Relaxed surfaces of CuGe6Te7 (R3)

Miller indices refer to the conventional cell with roughly a = 10.9 Å, c = 10.7 Å. A slab's termination, or an adsorbate's site, needn't be the most stable one. Unless it was free, the lattice is the bulk crystal's, which may come from another functional.

A (0001) slab (3 Cu, 18 Ge and 21 Te atoms), relaxed in r2SCAN+rVV10 with the first 14 atoms held:
42
Lattice="10.8729 0 0 5.4365 9.4162 0 0 0 23.0554" pbc="T T F"
Ge 6.241 0.902 10.783
Ge 10.063 2.237 10.787
Ge 3.097 3.56 10.783
Ge 6.971 4.954 10.783
Ge 14.777 7.596 10.787
Ge 7.779 8.999 10.787
Cu 10.873 6.277 11.441
Te 0 0 12.243
Te 11.65 4.004 12.206
Te 8.516 6.741 12.206
Te 12.453 8.087 12.206
Te 3.9 1.352 12.272
Te 7.752 2.702 12.272
Te 4.657 5.362 12.272
Ge 3.931 1.315 6.989
Ge 7.769 2.747 6.989
Ge 11.679 4.086 6.986
Ge 4.609 5.354 6.989
Ge 8.572 6.675 6.986
Ge 12.367 8.071 6.986
Cu 0 0 7.949
Te 8.449 0.474 8.375
Te 1.623 1.862 8.375
Te 6.238 7.08 8.375
Te 5.436 3.139 8.462
Te 9.37 4.472 8.5
Te 13.188 5.878 8.5
Te 10.061 8.482 8.5
Ge 8.532 0.404 14.54
Ge 1.52 1.826 14.54
Ge 9.311 4.497 14.521
Ge 13.196 5.815 14.521
Ge 6.257 7.187 14.54
Ge 10.112 8.52 14.521
Cu 5.436 3.139 15.36
Te 6.237 0.832 15.943
Te 10.047 2.241 15.945
Te 3.039 3.599 15.943
Te 7.034 4.985 15.943
Te 10.873 6.277 15.925
Te 14.781 7.581 15.945
Te 7.79 9.011 15.945

A (12-32) slab (8 Cu, 48 Ge and 56 Te atoms), relaxed in r2SCAN+rVV10 with the first 28 atoms held:
112
Lattice="13.0756 0 0 -1.9453 19.1665 0 0 0 26.1987" pbc="T T F"
Te 6.627 0.253 12.541
Te 11.952 2.956 12.544
Te 8.103 4.401 12.546
Te 0.354 7.108 12.501
Te 9.51 8.503 12.516
Te 5.655 9.836 12.541
Te 10.979 12.539 12.544
Te 7.131 13.984 12.546
Te -0.619 16.691 12.501
Te 8.537 18.087 12.516
Te 2.726 1.604 12.556
Te 4.206 5.711 12.571
Te 1.754 11.187 12.556
Te 3.233 15.295 12.571
Ge 5.286 2.692 12.721
Ge 1.412 4.081 12.744
Ge 10.668 5.422 12.738
Ge 2.894 8.16 12.719
Ge 4.314 12.275 12.721
Ge 0.439 13.665 12.744
Ge 9.695 15.005 12.738
Ge 1.922 17.743 12.719
Ge 9.182 1.349 12.77
Ge 6.785 6.814 12.76
Ge 8.209 10.932 12.77
Ge 5.812 16.397 12.76
Cu 11.906 9.026 13.099
Cu 10.933 18.609 13.099
Te 9.663 1.871 9.168
Te 1.307 3.993 9.393
Te -0.913 9.795 9.375
Te 8.365 11.256 9.394
Te 0.318 0.201 9.452
Cu 2.21 6.322 9.501
Te 5.503 3.09 9.705
Te 6.783 7.072 9.726
Te 3.085 8.693 9.655
Te 4.316 12.633 9.703
Te 0.555 14.036 9.685
Te 2.192 18.066 9.73
Te 10.748 5.814 9.825
Ge 9.566 8.363 9.846
Ge 5.738 9.614 9.827
Ge 10.803 12.249 9.837
Te 9.768 15.314 9.831
Ge -0.833 16.403 9.839
Te 5.969 16.693 9.849
Ge 8.504 17.819 9.842
Ge 4.721 19.115 9.822
Ge 2.783 1.351 9.862
Ge 12.103 2.442 9.931
Ge 4.477 5.525 9.935
Ge -0.041 7.146 9.865
Ge 1.634 11.032 9.853
Ge 3.088 15.076 9.899
Cu 7.975 3.257 10.317
Cu 6.741 12.917 10.318
Te 0.074 0.13 15.578
Te 9.296 1.576 15.591
Te 1.571 4.292 15.629
Te -0.945 9.691 15.588
Te 8.227 11.009 15.605
Te 5.407 2.872 15.69
Te 10.707 5.616 15.729
Te 6.773 6.942 15.748
Te 2.956 8.302 15.658
Te 4.362 12.443 15.698
Te 0.498 13.82 15.689
Te 1.99 17.826 15.731
Ge 2.678 1.157 15.837
Ge 11.867 2.647 15.834
Ge 7.963 4.02 15.806
Ge 1.638 10.771 15.839
Ge 10.775 12.143 15.821
Ge 6.943 13.484 15.81
Te 9.695 15.147 15.765
Te 5.806 16.486 15.839
Ge 0.23 6.737 15.895
Ge 9.328 8.105 15.945
Ge -0.81 16.277 15.886
Ge 5.549 9.473 15.961
Ge 8.367 17.627 15.976
Ge 4.548 19.002 16.041
Cu 3.902 4.727 16.536
Cu 2.83 14.284 16.55
Cu 8.819 0.385 17.775
Ge 11.036 18.987 18.343
Ge 5.264 2.538 18.428
Ge 1.315 3.841 18.366
Ge 3.074 8.098 18.407
Ge 11.987 9.258 18.355
Ge 4.213 12.045 18.432
Ge 0.281 13.419 18.417
Ge 10.573 5.445 18.45
Ge 6.806 6.563 18.483
Ge 9.56 14.758 18.477
Ge 1.875 17.549 18.463
Te 2.698 1.445 18.602
Te 11.88 2.778 18.55
Te 8.089 4.167 18.596
Te 0.306 6.916 18.622
Te 1.637 10.995 18.606
Te 10.845 12.296 18.573
Te 7.032 13.674 18.604
Ge 5.77 16.119 18.566
Te -0.712 16.533 18.637
Te 9.467 8.239 18.653
Te 5.504 9.626 18.676
Te 8.551 17.909 18.711
Te 6.521 0.12 18.774
Te 4.233 5.665 18.837
Te 3.198 15.178 18.86

A (12-35) slab (6 Cu, 36 Ge and 42 Te atoms), relaxed in r2SCAN+rVV10 with the first 28 atoms held:
84
Lattice="7.263 0 0 -0.8755 27.5918 0 0 0 24.2601" pbc="T T F"
Ge 0.29 2.216 10.896
Ge 5.267 10.134 10.863
Ge 4.063 14.07 10.888
Ge 2.921 18.035 10.876
Ge 1.765 21.914 10.879
Ge 0.627 25.87 10.866
Cu 6.742 6.273 11.437
Te 2.595 0.765 11.497
Te 1.428 4.674 11.463
Te 0.265 8.669 11.454
Te 6.369 12.599 11.531
Te 5.162 16.529 11.481
Te 4.07 20.492 11.514
Te 2.903 24.402 11.522
Ge 2.921 7.323 12.743
Ge 1.765 11.203 12.745
Ge 0.627 15.158 12.732
Ge 4.392 27.014 12.729
Ge 4.063 3.359 12.755
Ge -0.586 19.096 12.763
Te 5.162 5.818 13.348
Te 0.552 21.554 13.329
Cu 5.867 23.154 13.303
Te -0.611 25.549 13.32
Te 6.369 1.887 13.398
Te 4.07 9.78 13.381
Te 2.903 13.691 13.388
Te 1.72 17.646 13.363
Ge 6.185 4.088 7.319
Ge 4.985 7.932 7.312
Ge 3.806 11.91 7.302
Ge 2.68 15.764 7.317
Ge 1.535 19.684 7.274
Ge 0.265 23.598 7.458
Te 1.199 2.704 7.608
Te 0.01 6.548 7.719
Te 1.49 25.978 7.803
Te 6.013 10.404 7.878
Te 2.566 22.15 7.858
Te 4.901 14.32 7.995
Te 3.718 18.189 8.015
Cu 0.816 0.328 8.398
Ge 3.781 1.22 9.047
Ge 2.557 4.959 9.022
Ge 3.964 24.818 9.045
Ge 1.519 8.916 9.053
Ge 0.267 12.903 9.092
Ge 5.251 20.918 9.1
Te 2.583 11.477 9.742
Te 1.414 15.366 9.688
Cu -0.476 17.002 9.654
Te 0.256 19.391 9.673
Te 5.121 27.261 9.678
Te 4.951 3.668 9.768
Te 3.788 7.531 9.76
Te 6.335 23.299 9.941
Ge 6.791 8.398 14.545
Ge 4.441 16.319 14.493
Ge 3.262 20.301 14.585
Ge 2.139 24.226 14.604
Ge 1.856 0.494 14.683
Ge 0.671 4.452 14.671
Te 1.745 6.946 15.24
Te 0.562 10.83 15.18
Te 6.628 14.845 15.164
Te 5.475 18.761 15.242
Te 2.933 2.992 15.276
Te 4.323 22.711 15.261
Te 3.249 26.649 15.262
Cu 5.934 12.453 15.379
Cu 6.55 1.912 16.009
Ge 4.589 5.639 16.133
Ge 3.399 9.593 16.116
Ge 2.2 13.522 16.13
Ge 1.082 17.448 16.114
Ge -0.047 21.39 16.083
Ge 6.044 25.346 16.074
Te 5.552 8.097 16.956
Te 3.201 15.925 16.954
Te 2.056 19.879 16.995
Te 0.867 23.797 16.992
Te 0.636 0.082 17.061
Te 6.675 4.189 17.056
Te 4.214 11.984 17.109

A (11-23) slab (4 Cu, 24 Ge and 28 Te atoms), relaxed in r2SCAN+rVV10 with the first 22 atoms held:
56
Lattice="7.263 0 0 -0.8755 16.9831 0 0 0 26.2331" pbc="T T F"
Te 1.72 7.785 10.919
Ge 1.765 1.313 11.012
Te 2.903 3.857 11.378
Ge 2.045 14.44 11.436
Te 3.194 16.952 11.8
Ge 3.187 10.501 11.883
Te 4.287 13.01 12.203
Ge 4.392 6.586 12.29
Te 5.494 9.109 12.684
Te 6.652 5.194 13.039
Ge 5.802 15.702 13.194
Cu 5.867 2.811 13.285
Te 0.552 1.224 13.487
Ge -0.248 11.785 13.597
Ge 0.89 7.855 14.044
Te 0.844 14.327 13.951
Te 2.028 10.398 14.41
Ge 2.045 3.998 14.468
Te 3.194 6.511 14.832
Ge 3.187 0.059 14.916
Te 4.287 2.569 15.235
Ge 3.516 13.127 15.323
Te 1.697 4.731 7.071
Ge 0.453 2.335 7.189
Ge 0.74 15.614 7.634
Te 2.781 1.061 7.822
Ge 1.798 11.788 8.14
Ge 2.864 8.064 8.387
Cu -0.081 5.63 8.488
Te 2.893 14.23 8.565
Ge 3.864 3.936 8.814
Te 4.046 10.458 8.931
Te 4.969 6.485 9.216
Ge 5.27 0.101 9.352
Te 6.478 2.528 9.683
Te -0.572 15.651 10.058
Ge 6.602 9.171 10.189
Cu 5.924 13.293 10.351
Te 0.531 11.64 10.551
Ge 0.689 5.24 10.678
Te 4.611 15.667 15.705
Ge 5.91 5.242 16.136
Te 5.746 11.745 16.077
Te -0.311 7.742 16.483
Cu 5.064 9.375 16.542
Ge 7.042 1.28 16.69
Ge 0.177 14.353 16.711
Te 0.864 3.858 16.95
Ge 1.331 10.475 17.157
Te 1.169 16.883 17.402
Ge 2.54 6.577 17.575
Te 2.283 12.967 17.781
Ge 3.79 2.614 18.053
Te 3.34 9.07 18.307
Te 4.687 5.21 18.566
Te 5.845 1.276 19.042

A (01-12) slab (3 Cu, 18 Ge and 21 Te atoms), relaxed in r2SCAN+rVV10 with the first 17 atoms held:
42
Lattice="7.263 0 0 0 10.8729 0 0 0 28.2191" pbc="T T F"
Te 2.303 9.293 11.617
Cu 0.355 0 11.866
Ge 6.143 3.902 11.963
Te 1.14 2.357 12.294
Ge 4.938 7.776 12.664
Te 7.245 6.215 13.045
Ge 3.796 0.81 13.333
Te 6.038 10.096 13.67
Ge 2.641 4.632 14.001
Te 4.945 3.121 14.383
Ge 1.503 8.531 14.667
Te 3.779 6.973 15.062
Ge 0.29 1.532 15.373
Te 2.595 0 15.716
Te 1.428 3.856 16.353
Cu 6.742 5.436 16.602
Ge 5.267 9.338 16.699
Te 2.078 8.109 7.226
Ge 6.98 9.441 7.332
Ge 5.801 2.173 8.061
Ge 4.504 6.027 8.617
Cu 0.344 7.083 8.67
Te 6.839 4.58 8.946
Te 0.485 0.546 9.088
Ge 3.241 9.955 9.078
Te 5.553 8.352 9.607
Ge 2.275 3.075 9.943
Te 4.511 1.595 10.379
Ge 1.291 6.944 10.822
Te 3.468 5.365 11.092
Te 0.265 7.777 17.044
Ge 4.143 2.358 17.411
Te 6.413 0.761 17.753
Ge 3.02 6.315 18.048
Te 5.183 4.652 18.442
Ge 1.84 10.184 18.826
Ge 0.835 3.29 19.074
Te 4.125 8.586 19.116
Te 2.924 1.648 19.771
Ge 6.958 7.267 19.764
Te 1.753 5.498 20.342
Te 0.615 9.383 21.029
